Relaxed surfaces of Sc2NbB5 (Pmma)

Miller indices refer to the conventional cell with roughly a = 3.1 Å, b = 3.5 Å, c = 30.5 Å. A slab's termination, or an adsorbate's site, needn't be the most stable one. Unless it was free, the lattice is the bulk crystal's, which may come from another functional.

A (0 1 11) slab (100 B, 20 Nb and 40 Sc atoms), relaxed in r2SCAN with the first 46 atoms held:
160
Lattice="3.1396 0 0 0 48.7433 0 0 0 24.5447" pbc="T T F"
B 2.355 0.599 10.428
B 0.785 5.001 10.464
B 2.355 9.405 10.498
B 0.785 13.808 10.533
B 0.785 29.334 10.512
B 2.355 18.209 10.571
B 0.785 22.612 10.606
B 2.355 39.398 11.776
B 0.785 43.801 11.811
B 2.355 48.202 11.848
B 0.785 3.862 11.884
B 2.355 8.266 11.918
B 2.355 32.676 11.869
B 0.785 12.668 11.954
B 2.355 17.073 11.987
B 0.785 21.468 12.032
B 2.355 25.915 12.012
Nb 2.355 36.975 12.034
Sc 0.785 1.372 12.225
Nb 2.355 30.217 12.173
Sc 0.785 41.304 12.162
Sc 2.355 45.713 12.19
Sc 2.355 5.781 12.254
Sc 0.785 10.182 12.291
Sc 2.355 14.59 12.319
Sc 0.785 18.993 12.355
Sc 2.355 23.402 12.383
Nb 0.785 34.489 12.372
Nb 0.785 27.731 12.511
B 0.785 38.791 12.533
B 2.355 43.238 12.513
B 2.355 3.295 12.591
B 0.785 7.697 12.627
B 0.785 47.633 12.558
B 2.355 12.101 12.661
B 0.785 16.504 12.696
B 2.355 20.905 12.734
B 0.785 32.03 12.675
B 0.785 25.308 12.769
B 2.355 42.094 13.939
B 2.355 2.155 14.011
B 0.785 6.558 14.047
B 2.355 35.372 14.032
B 0.785 46.497 13.974
B 2.355 10.962 14.08
B 0.785 15.364 14.117
B 2.355 33.997 7.687
Sc 0.785 35.881 7.749
B 0.785 38.402 7.661
B 2.355 42.794 7.708
Sc 2.355 0.335 7.841
B 2.355 2.864 7.786
B 0.785 7.272 7.821
B 2.355 27.441 7.813
Nb 2.355 31.758 7.814
Sc 2.355 40.268 7.76
Sc 0.785 44.67 7.8
B 0.785 47.199 7.753
Sc 0.785 4.741 7.871
Sc 2.355 9.151 7.906
B 2.355 11.686 7.855
Sc 0.785 13.568 7.939
B 0.785 16.124 7.887
Sc 2.355 17.991 7.97
B 2.355 20.67 7.951
Nb 2.355 25.017 7.978
Nb 0.785 29.21 8.12
B 2.355 37.833 8.148
Nb 0.785 22.399 8.24
B 0.785 42.217 8.189
B 2.355 46.622 8.235
B 0.785 2.287 8.272
B 2.355 6.695 8.307
B 0.785 11.106 8.341
B 0.785 26.786 8.284
B 0.785 33.436 8.312
B 2.355 15.533 8.382
B 0.785 20.017 8.457
B 2.355 36.666 9.591
B 0.785 41.04 9.624
B 0.785 1.106 9.705
B 2.355 5.514 9.739
B 2.355 30.025 9.747
B 2.355 45.432 9.661
B 0.785 9.92 9.774
B 2.355 14.334 9.806
B 0.785 18.775 9.847
B 2.355 23.257 9.872
Nb 2.355 34.315 9.926
Sc 0.785 38.594 10.017
Sc 2.355 42.981 10.044
Sc 2.355 3.063 10.118
Nb 2.355 27.598 10.107
Sc 0.785 47.392 10.085
Sc 0.785 7.467 10.152
Sc 2.355 11.877 10.185
Sc 0.785 16.291 10.217
Nb 0.785 31.8 10.222
Sc 2.355 20.705 10.291
Nb 0.785 25.077 10.348
B 2.355 40.515 10.331
B 0.785 36.096 10.352
B 0.785 44.902 10.373
B 2.355 19.804 14.172
B 0.785 24.191 14.214
B 2.355 28.61 14.193
Nb 2.355 39.629 14.197
Nb 2.355 32.906 14.323
Sc 0.785 44.002 14.254
Sc 2.355 48.416 14.328
Sc 0.785 4.086 14.36
Sc 2.355 8.495 14.393
Sc 0.785 12.9 14.427
Nb 0.785 37.108 14.438
Sc 2.355 17.314 14.46
Sc 0.785 21.725 14.5
Sc 2.355 26.112 14.527
Nb 0.785 30.391 14.619
B 0.785 1.628 14.738
B 0.785 41.449 14.673
B 2.355 45.931 14.698
B 2.355 6.043 14.771
B 0.785 10.449 14.805
B 2.355 14.856 14.839
B 0.785 34.681 14.798
B 0.785 19.275 14.883
B 2.355 23.666 14.921
B 0.785 28.04 14.954
B 2.355 44.689 16.088
B 0.785 0.43 16.163
B 2.355 4.857 16.204
B 0.785 9.268 16.237
B 2.355 31.27 16.233
B 2.355 13.676 16.272
B 0.785 18.084 16.31
B 2.355 37.92 16.26
Nb 2.355 42.307 16.305
B 2.355 22.489 16.355
B 0.785 26.873 16.397
Nb 2.355 35.496 16.425
Sc 2.355 2.395 16.605
Sc 0.785 6.812 16.639
Nb 0.785 39.689 16.566
B 0.785 44.036 16.594
Sc 0.785 46.715 16.574
B 0.785 4.277 16.69
B 2.355 8.691 16.724
Sc 2.355 11.222 16.674
Sc 0.785 15.628 16.704
Sc 2.355 20.036 16.745
Nb 0.785 32.948 16.73
B 0.785 37.265 16.731
B 2.355 48.582 16.658
B 0.785 13.099 16.758
B 2.355 17.507 16.791
B 0.785 21.912 16.836
Sc 0.785 24.438 16.784
Sc 2.355 28.825 16.795
B 2.355 26.305 16.884
B 0.785 30.709 16.858

A (001) slab (20 B, 4 Nb and 8 Sc atoms), relaxed in r2SCAN with the first 23 atoms held:
32
Lattice="3.1396 0 0 0 3.4564 0 0 0 43.5814" pbc="T T F"
B 0.785 1.728 11.895
Sc 2.355 0 12.796
B 0.785 1.728 13.711
B 2.355 1.728 14.62
Sc 0.785 0 15.523
B 2.355 1.728 16.441
B 0.785 1.728 17.347
Sc 2.355 0 18.26
B 0.785 1.728 19.167
B 2.355 1.728 20.077
Sc 0.785 0 20.985
B 2.355 1.728 21.897
B 0.785 1.728 22.803
Sc 2.355 0 23.721
B 0.785 1.728 24.624
B 2.355 1.728 25.534
Sc 0.785 0 26.448
B 2.355 1.728 27.349
B 0.785 1.728 28.249
Sc 2.355 0 29.186
B 0.785 1.728 30.077
B 2.355 1.728 31.047
Nb 0.785 0 31.794
Nb 2.355 0 7.522
B 0.785 1.728 8.209
B 2.355 1.728 9.154
Sc 0.785 0 10.047
B 2.355 1.728 11.003
Nb 2.355 1.728 33.648
B 0.785 0 34.385
B 2.355 0 35.375
Nb 0.785 1.728 36.063

A (112) slab (100 B, 20 Nb and 40 Sc atoms), relaxed in r2SCAN:
160
Lattice="4.6695 0 0 -0.4476 30.8534 0 0 0 27.5667" pbc="T T F"
Sc 2.04 7.748 7.61
B 4.363 6.924 7.703
B 4.3 8.529 7.926
Sc 0.985 4.879 8.33
Sc 1.986 13.221 8.348
B 3.415 4.006 8.508
B 3.338 5.753 8.518
B 4.269 12.392 8.456
B 4.263 13.99 8.681
B -0.357 30.645 8.928
Nb 2.43 0.423 8.957
B 3.27 9.448 9.002
Sc 0.893 10.347 9.068
Sc 1.984 18.667 9.097
B 4.258 17.841 9.207
Nb 0.035 2.196 9.303
B 2.349 2.922 9.317
B 3.254 11.228 9.251
B 0.838 26.336 9.315
Nb 3.232 26.949 9.341
B 4.258 19.44 9.424
B 3.228 29.391 9.65
Nb 0.901 28.707 9.704
B 2.238 6.563 9.801
B 3.239 14.894 9.761
Sc 0.872 15.791 9.828
Sc 2.023 24.183 9.87
Sc -0.078 7.451 10.007
B 2.235 8.375 10.04
B 3.237 16.67 10.004
B 4.316 23.32 9.992
B -0.274 25.052 10.099
B 2.214 11.99 10.547
B 3.257 20.348 10.504
B 1.239 3.748 10.609
Sc 0.893 21.264 10.559
Sc 3.566 4.643 10.769
Sc -0.101 12.887 10.761
B 2.209 13.807 10.798
B 3.278 22.177 10.768
B 1.228 5.534 10.856
B 2.109 30.254 11.079
Nb 0.223 0.121 11.218
B 1.188 9.131 11.34
B 2.203 17.433 11.292
Sc 3.516 10.024 11.444
B 3.316 25.814 11.424
Nb 2.544 1.891 11.483
Sc -0.111 18.328 11.504
B 2.202 19.256 11.543
B 0.191 2.639 11.617
B 1.181 10.922 11.587
Nb 0.999 26.542 11.572
Nb 3.358 28.315 11.862
B 1.034 29.051 12.018
B 1.167 14.558 12.089
B 2.211 22.849 12.075
B 0.171 6.278 12.159
Sc 3.499 15.457 12.193
Sc 2.493 7.161 12.27
B 1.162 16.356 12.336
Sc -0.094 23.783 12.273
B 0.157 8.07 12.397
B 2.235 24.644 12.376
B 1.16 19.987 12.828
B 3.785 3.42 12.901
B 0.145 11.667 12.9
Sc 3.494 20.888 12.929
Sc 2.469 12.577 13.014
Sc 1.454 4.309 13.05
B 0.139 13.481 13.148
B 1.161 21.765 13.091
B 3.791 5.228 13.182
B -0.072 29.874 13.322
Nb 2.258 30.619 13.447
B 0.126 17.095 13.643
B 3.779 8.803 13.67
B 1.185 25.409 13.693
Nb 0.398 1.541 13.754
Sc 1.449 9.698 13.808
Sc 2.453 18.005 13.758
Nb 3.504 26.161 13.812
B 2.716 2.294 13.874
B 3.775 10.608 13.923
B 0.122 18.9 13.896
Nb 1.195 27.937 14.12
B 3.526 28.682 14.245
B 3.763 14.222 14.418
B 0.11 22.474 14.385
B 2.74 5.938 14.475
Sc 2.447 23.394 14.516
Sc 0.407 6.815 14.638
Sc 1.432 15.125 14.553
B 2.742 7.715 14.739
B 3.756 16.035 14.667
B 0.116 24.283 14.666
B 1.666 3.058 15.191
B 2.739 11.347 15.231
B 3.745 19.633 15.17
Sc 3.995 3.92 15.294
Sc 1.408 20.542 15.297
Sc 0.402 12.245 15.374
B 3.731 21.425 15.407
B 1.69 4.854 15.492
B 2.734 13.145 15.478
B 2.419 29.505 15.549
Nb 0.096 30.241 15.705
B 3.71 25.064 15.949
Nb 2.902 1.161 15.995
B 1.699 8.447 16.024
B 2.721 16.781 15.98
B 0.585 1.889 16.143
Sc 4.012 9.375 16.063
Sc 0.385 17.679 16.123
Nb 1.358 25.811 16.083
B 2.713 18.571 16.227
B 1.699 10.269 16.275
Nb 3.678 27.581 16.349
B 1.345 28.302 16.488
B 2.673 22.169 16.711
B 0.623 5.526 16.799
B 1.692 13.896 16.769
Sc 4.003 14.815 16.806
Sc 0.335 23.06 16.798
Sc 3.008 6.438 17.008
B 1.687 15.712 17.02
B 2.662 23.954 16.957
B 0.644 7.354 17.063
B 4.175 2.65 17.468
B 1.666 19.327 17.526
B 4.254 4.382 17.575
B 0.664 11.033 17.563
Sc 3.979 20.252 17.559
Sc 1.878 3.519 17.696
Sc 3.029 11.912 17.739
B 0.662 12.808 17.806
B 1.663 21.139 17.766
B 0.226 29.165 17.917
Nb 2.552 29.849 17.863
B 4.312 8.263 18.143
Nb 0.669 0.754 18.226
B 1.553 24.781 18.249
B 3.063 1.367 18.252
B 0.648 16.475 18.315
Nb 3.866 25.506 18.264
B 4.313 9.862 18.36
Sc 1.917 9.036 18.469
Sc 3.008 17.356 18.499
B 0.632 18.255 18.565
Nb 1.471 27.28 18.61
B 3.811 27.911 18.639
B 4.308 13.713 18.885
B 0.563 21.95 19.049
B 4.301 15.311 19.111
B 0.486 23.697 19.058
Sc 1.915 14.481 19.219
Sc 2.917 22.823 19.237
B 4.271 19.174 19.641
B 4.208 20.779 19.864
Sc 1.861 19.954 19.957

A (111) slab (100 B, 20 Nb and 40 Sc atoms), relaxed in r2SCAN:
160
Lattice="4.6695 0 0 2.1109 30.5897 0 0 0 26.5018" pbc="T T F"
Sc 2.025 8.081 7.502
B 4.349 7.265 7.654
B 4.287 8.882 7.764
Sc 1.985 13.593 7.87
B 5.547 26.734 7.929
B 4.265 12.772 8.033
Nb 3.277 27.336 7.956
B 4.263 14.381 8.15
Nb 5.621 29.094 8.1
B 3.282 29.705 8.201
Sc 1.997 19.072 8.253
Sc 0.963 5.271 8.419
B 4.272 18.254 8.418
B 3.316 6.153 8.548
B 4.274 19.863 8.527
Sc 2.05 24.608 8.644
B 3.388 4.418 8.656
B 3.258 9.87 8.776
Sc 0.885 10.772 8.78
B 4.354 23.76 8.831
B 4.426 25.487 8.827
B 3.247 11.664 8.905
B 0.063 0.172 9.237
B 3.242 15.356 9.168
Sc 5.548 16.254 9.175
B 3.245 17.143 9.293
Nb 2.386 0.831 9.413
Nb 4.654 2.651 9.545
B 2.329 3.374 9.547
B 3.276 20.844 9.545
Sc 5.586 21.756 9.539
B 3.305 22.68 9.689
B 2.22 7.047 9.768
Sc 4.576 7.946 9.915
B 2.22 8.872 9.885
B 2.209 12.513 10.146
B 3.344 26.344 10.083
Nb 5.708 27.087 10.174
Sc 4.565 13.422 10.299
B 2.209 14.342 10.275
Nb 3.399 28.861 10.341
B 5.731 29.599 10.388
B 2.214 17.991 10.527
Sc 4.571 18.898 10.678
B 2.217 19.824 10.655
B 1.214 4.278 10.761
Sc 3.544 5.189 10.866
B 1.203 6.087 10.887
B 2.238 23.442 10.942
B 1.176 9.715 11.13
Sc 4.602 24.383 11.08
B 2.262 25.253 11.121
Sc 3.506 10.612 11.172
B 1.173 11.517 11.255
B 1.169 15.178 11.514
Nb 0.186 0.694 11.636
Sc 3.504 16.083 11.557
B 5.839 16.987 11.64
B 4.645 30.538 11.591
Nb 2.507 2.493 11.782
B 4.829 3.245 11.839
B 5.847 20.642 11.888
Sc 3.515 21.548 11.929
B 5.854 22.433 12.031
B 4.818 6.922 12.137
Sc 2.473 7.81 12.187
B 4.81 8.726 12.254
B 5.879 26.111 12.375
Nb 3.54 26.868 12.442
B 4.809 12.351 12.515
Sc 2.466 13.265 12.568
B 4.807 14.176 12.642
Nb 5.878 28.665 12.591
B 3.55 29.418 12.656
B 4.805 17.814 12.895
Sc 2.464 18.729 12.949
B 4.806 19.632 13.026
B 3.762 4.121 13.071
Sc 1.429 5.017 13.156
B 3.768 5.946 13.23
B 4.803 23.232 13.272
Sc 2.473 24.16 13.345
B 4.809 25.056 13.43
B 3.764 9.545 13.475
Sc 1.437 10.448 13.553
B 3.766 11.363 13.607
B 2.462 30.349 13.846
Nb 2.693 0.512 13.91
B 3.764 15.002 13.86
Sc 1.436 15.912 13.934
B 3.762 16.827 13.987
Nb 0.361 2.309 14.06
B 2.692 3.066 14.127
B 3.761 20.451 14.247
Sc 6.097 21.367 14.315
B 3.753 22.255 14.365
B 2.717 6.744 14.47
Sc 5.056 7.629 14.573
B 2.724 8.536 14.614
B 3.741 25.932 14.662
Nb 6.064 26.684 14.719
B 2.732 12.19 14.862
Sc 5.067 13.095 14.945
Nb 3.716 28.484 14.866
B 6.036 29.229 14.911
B 2.732 13.999 14.988
B 2.728 17.66 15.247
Sc 5.065 18.565 15.33
B 1.639 3.924 15.381
Sc 3.968 4.794 15.421
B 2.725 19.462 15.372
B 1.663 5.735 15.559
B 2.698 23.091 15.615
Sc 5.027 23.988 15.636
B 2.687 24.899 15.741
B 1.684 9.353 15.847
Sc 3.999 10.279 15.824
B 1.687 11.186 15.975
B 4.951 30.168 16.114
Nb 0.503 0.316 16.16
B 1.692 14.836 16.226
Sc 4.005 15.755 16.203
Nb 2.862 2.091 16.328
B 0.558 2.833 16.419
B 1.692 16.664 16.356
B 1.681 20.305 16.617
Sc 3.994 21.231 16.587
B 1.681 22.13 16.734
B 0.597 6.497 16.813
Sc 2.985 7.421 16.962
B 0.625 8.334 16.956
B 6.241 25.803 16.955
Nb 3.917 26.526 16.957
Nb 6.184 28.346 17.089
B 5.326 12.035 17.209
Sc 3.023 12.924 17.327
B 5.329 13.821 17.334
B 3.838 29.005 17.265
B 5.324 17.513 17.597
B 4.144 3.691 17.675
B 4.217 5.417 17.671
Sc 3.016 18.405 17.722
B 5.313 19.307 17.726
B 5.182 24.759 17.846
Sc 1.851 4.57 17.858
B 4.297 9.314 17.975
B 5.255 23.024 17.954
B 4.299 10.923 18.084
Sc 2.938 23.906 18.083
Sc 1.904 10.105 18.249
B 2.73 30.062 18.301
Nb 2.95 0.083 18.401
B 4.308 14.797 18.352
Nb 0.624 1.842 18.546
B 4.305 16.406 18.469
B 3.023 2.443 18.573
Sc 1.917 15.585 18.632
B 4.283 20.295 18.738
B 4.222 21.912 18.848
Sc 1.876 21.096 19

A (110) slab (100 B, 20 Nb and 40 Sc atoms), relaxed in r2SCAN:
160
Lattice="4.6695 0 0 0 30.5013 0 0 0 25.3579" pbc="T T F"
Sc 4.121 8.384 7.368
Sc 4.094 13.888 7.379
Sc 4.106 19.372 7.387
Sc 4.189 24.921 7.44
Nb 1.991 1.2 7.605
Nb 4.318 2.953 7.594
B 1.889 3.556 7.621
B 1.744 7.575 7.591
B 1.717 9.195 7.593
B 1.704 13.082 7.597
B 1.702 14.695 7.602
B 1.71 18.569 7.608
B 1.714 20.181 7.607
B 1.803 24.1 7.635
B 4.328 0.573 7.662
B 1.907 25.751 7.692
Sc 3.061 5.628 8.499
B 0.694 10.245 8.538
Sc 2.994 11.142 8.487
B 0.685 12.038 8.545
Sc 2.989 16.628 8.501
B 0.708 21.229 8.548
Sc 3.023 22.136 8.484
B 0.81 4.71 8.59
B 0.744 6.547 8.554
B 0.682 15.734 8.554
B 0.685 17.524 8.555
B 0.738 23.047 8.565
B 0.809 26.773 8.646
B 3.219 29.949 8.614
Nb 3.15 27.455 8.726
Nb 0.87 29.278 8.733
B 4.343 7.483 9.715
B 4.333 9.315 9.71
B 4.318 12.969 9.726
B 4.319 14.799 9.73
B 4.324 18.454 9.73
B 4.331 20.287 9.734
B 2.113 0.511 9.849
Nb 2.093 3.031 9.837
B 4.407 3.793 9.794
Sc 2.028 8.404 9.803
Sc 2.005 13.887 9.813
Sc 2.013 19.369 9.821
B 4.368 23.909 9.768
B 4.385 25.737 9.803
Nb 4.45 1.258 9.861
Sc 2.047 24.833 9.869
B 3.319 4.79 10.915
Sc 0.983 5.681 10.893
B 3.302 6.601 10.896
B 3.284 10.242 10.895
Sc 0.947 11.142 10.876
B 3.281 12.054 10.898
B 3.28 15.719 10.906
Sc 0.945 16.621 10.887
B 3.281 17.53 10.909
B 3.295 21.188 10.913
Sc 0.96 22.094 10.893
B 3.297 22.98 10.923
B 3.325 26.678 10.963
Nb 1 27.428 10.966
Nb 3.349 29.234 10.956
B 1.028 29.981 10.972
B 4.605 0.513 12.124
Nb 2.264 1.269 12.119
Nb 4.595 3.075 12.107
B 2.264 3.841 12.1
B 2.254 7.522 12.09
Sc 4.58 8.418 12.076
B 2.248 9.333 12.084
B 2.249 12.969 12.097
Sc 4.576 13.884 12.089
B 2.248 14.797 12.099
B 2.249 18.442 12.105
Sc 4.58 19.36 12.097
B 2.252 20.264 12.11
B 2.252 23.869 12.116
Sc 4.59 24.805 12.115
B 2.259 25.699 12.128
B 1.194 4.802 13.23
Sc 3.533 5.697 13.243
B 1.201 6.632 13.242
B 1.202 10.237 13.248
Nb 1.19 29.232 13.238
B 3.518 29.989 13.234
Sc 3.543 11.142 13.261
B 1.204 12.059 13.253
B 1.206 15.704 13.259
Sc 3.547 16.618 13.269
B 1.205 17.533 13.261
B 1.206 21.168 13.274
Sc 3.543 22.083 13.282
B 1.2 22.98 13.268
B 1.189 26.66 13.258
Nb 3.528 27.426 13.25
B 2.426 0.52 14.386
Nb 0.105 1.267 14.402
Nb 2.454 3.073 14.392
B 0.129 3.823 14.395
B 0.156 7.521 14.435
B 0.159 9.313 14.445
B 0.172 12.971 14.449
B 0.135 25.711 14.443
Sc 2.494 8.407 14.465
Sc 2.509 13.88 14.471
B 0.174 14.782 14.452
B 0.172 18.448 14.46
Sc 2.506 19.359 14.481
B 0.17 20.26 14.463
B 0.152 23.9 14.462
Sc 2.471 24.82 14.465
Sc 1.407 5.668 15.489
Sc 1.44 11.133 15.537
Sc 1.448 16.615 15.545
Nb 1.361 27.47 15.521
Nb 3.673 29.243 15.497
B 1.341 29.99 15.509
B 3.738 4.764 15.555
B 3.755 6.592 15.59
B 3.792 10.214 15.624
B 3.8 12.047 15.628
B 3.804 15.702 15.628
B 3.805 17.532 15.632
B 3.79 21.186 15.648
Sc 1.425 22.097 15.555
B 3.78 23.018 15.643
B 3.716 26.709 15.564
Nb 2.584 1.224 16.625
Nb 0.303 3.047 16.632
B 0.235 0.553 16.744
B 2.644 3.729 16.712
B 2.715 7.454 16.793
B 2.746 9.273 16.81
B 2.769 12.978 16.803
B 2.771 14.767 16.804
B 2.769 18.463 16.813
B 2.76 20.257 16.82
B 2.709 23.954 16.804
B 2.644 25.792 16.768
Sc 0.431 8.365 16.874
Sc 0.464 13.873 16.857
Sc 0.46 19.359 16.871
Sc 0.393 24.873 16.859
B 1.547 4.751 17.665
B 1.651 6.401 17.723
B 1.743 11.932 17.75
B 1.565 26.945 17.737
B 3.795 29.928 17.696
B 1.74 10.321 17.751
B 1.751 15.807 17.756
B 1.75 17.419 17.76
B 1.737 21.306 17.765
B 1.71 22.926 17.767
Nb 3.805 27.548 17.764
Nb 1.463 29.301 17.753
Sc 3.934 5.58 17.918
Sc 4.017 11.129 17.971
Sc 4.029 16.613 17.979
Sc 4.002 22.117 17.99
